Relaxed structures from a DFT study of PF2 adsorbed on Si-terminated Mo5Si3(110)

They can include metastable forms and reference structures, such as a clean host or a free molecule. Learned potentials proposed many of the starting structures, and made any amorphous part.

A slab (F2Mo30PSi24), relaxed in rev-vdW-DF2 with the first 21 atoms held:
57
Lattice="10.0396 0 0 -0.743 10.012 0 0 0 22.5" pbc="T T F"
Si 9.141 0.834 6
Si 7.344 2.503 6
Si 5.547 4.172 6
Si 3.75 5.84 6
Si 1.953 7.509 6
Si 0.156 9.178 6
Mo 6.842 0.161 7.01
Mo 1.4 1.508 7.01
Mo 3.248 3.498 7.01
Mo 7.846 4.845 7.01
Mo -0.346 6.835 7.01
Mo 4.251 8.183 7.01
Si 4.121 0.834 7.129
Si 0.527 4.172 7.129
Si 6.973 7.509 7.129
Mo 8.93 2.409 8.058
Mo 5.758 2.597 8.058
Mo 5.335 5.746 8.058
Mo 2.164 5.935 8.058
Mo 1.741 9.083 8.058
Mo 8.61 9.272 8.058
Si 0.773 0.835 9.382
Si 7.459 0.825 9.396
Mo 3.237 1.655 9.413
Mo 1.409 3.353 9.428
Si 3.872 4.173 9.382
Si 7.222 4.17 9.382
Mo -0.355 4.99 9.428
Mo 7.857 6.688 9.413
Si 0.281 7.508 9.381
Si 3.635 7.518 9.396
Mo 5.009 0.01 9.455
Mo 6.085 8.333 9.456
Mo 8.928 2.406 10.721
Mo 5.756 2.575 10.737
Mo 5.338 5.768 10.737
Mo 2.167 5.937 10.721
Mo 1.764 9.087 10.737
Mo 8.588 9.268 10.737
Mo 1.411 1.518 11.734
Mo 3.238 3.487 11.734
Mo 7.855 4.856 11.734
Mo -0.356 6.824 11.734
Si 4.078 0.874 11.788
Si 0.527 4.171 11.835
Si 7.016 7.469 11.788
Mo 6.872 0.192 11.916
Mo 4.222 8.151 11.917
Si 5.547 4.171 12.739
Si 0.155 9.177 12.739
Si 9.188 0.849 12.782
Si 7.356 2.55 12.782
Si 3.739 5.793 12.782
Si 1.906 7.494 12.782
P 5.175 9.179 13.809
F 6.042 8.375 14.894
F 4.306 9.986 14.889

A slab (F2Mo30PSi24), relaxed in rev-vdW-DF2 with the first 21 atoms held:
57
Lattice="10.0396 0 0 -0.743 10.012 0 0 0 22.5" pbc="T T F"
Si 9.141 0.834 6
Si 7.344 2.503 6
Si 5.547 4.172 6
Si 3.75 5.84 6
Si 1.953 7.509 6
Si 0.156 9.178 6
Mo 6.842 0.161 7.01
Mo 1.4 1.508 7.01
Mo 3.248 3.498 7.01
Mo 7.846 4.845 7.01
Mo -0.346 6.835 7.01
Mo 4.251 8.183 7.01
Si 4.121 0.834 7.129
Si 0.527 4.172 7.129
Si 6.973 7.509 7.129
Mo 8.93 2.409 8.058
Mo 5.758 2.597 8.058
Mo 5.335 5.746 8.058
Mo 2.164 5.935 8.058
Mo 1.741 9.083 8.058
Mo 8.61 9.272 8.058
Mo 5.001 0.012 9.43
Si 0.787 0.819 9.376
Si 7.46 0.837 9.379
Mo 3.243 1.65 9.428
Mo 1.41 3.351 9.423
Si 3.864 4.184 9.382
Si 7.223 4.168 9.382
Mo -0.358 4.988 9.417
Mo 7.857 6.686 9.424
Si 0.281 7.496 9.392
Si 3.617 7.509 9.386
Mo 6.095 8.329 9.421
Mo 8.944 2.421 10.722
Mo 5.741 2.579 10.734
Mo 5.368 5.766 10.723
Mo 8.598 9.239 10.722
Mo 2.145 5.935 10.762
Mo 1.747 9.078 10.772
Mo 6.843 0.144 11.737
Mo 1.415 1.555 11.709
Mo 3.238 3.488 11.728
Mo 7.834 4.83 11.748
Mo 4.345 8.212 11.726
Si 4.121 0.837 11.833
Si 0.525 4.175 11.792
Mo -0.397 6.816 11.83
Si 6.985 7.499 11.838
Si 9.144 0.825 12.741
Si 3.786 5.835 12.725
Si 0.144 9.232 12.743
Si 7.349 2.498 12.766
Si 5.548 4.163 12.764
Si 2.145 7.626 12.883
P 0.43 6.752 14.055
F 0.849 5.399 14.813
F -0.068 7.493 15.381
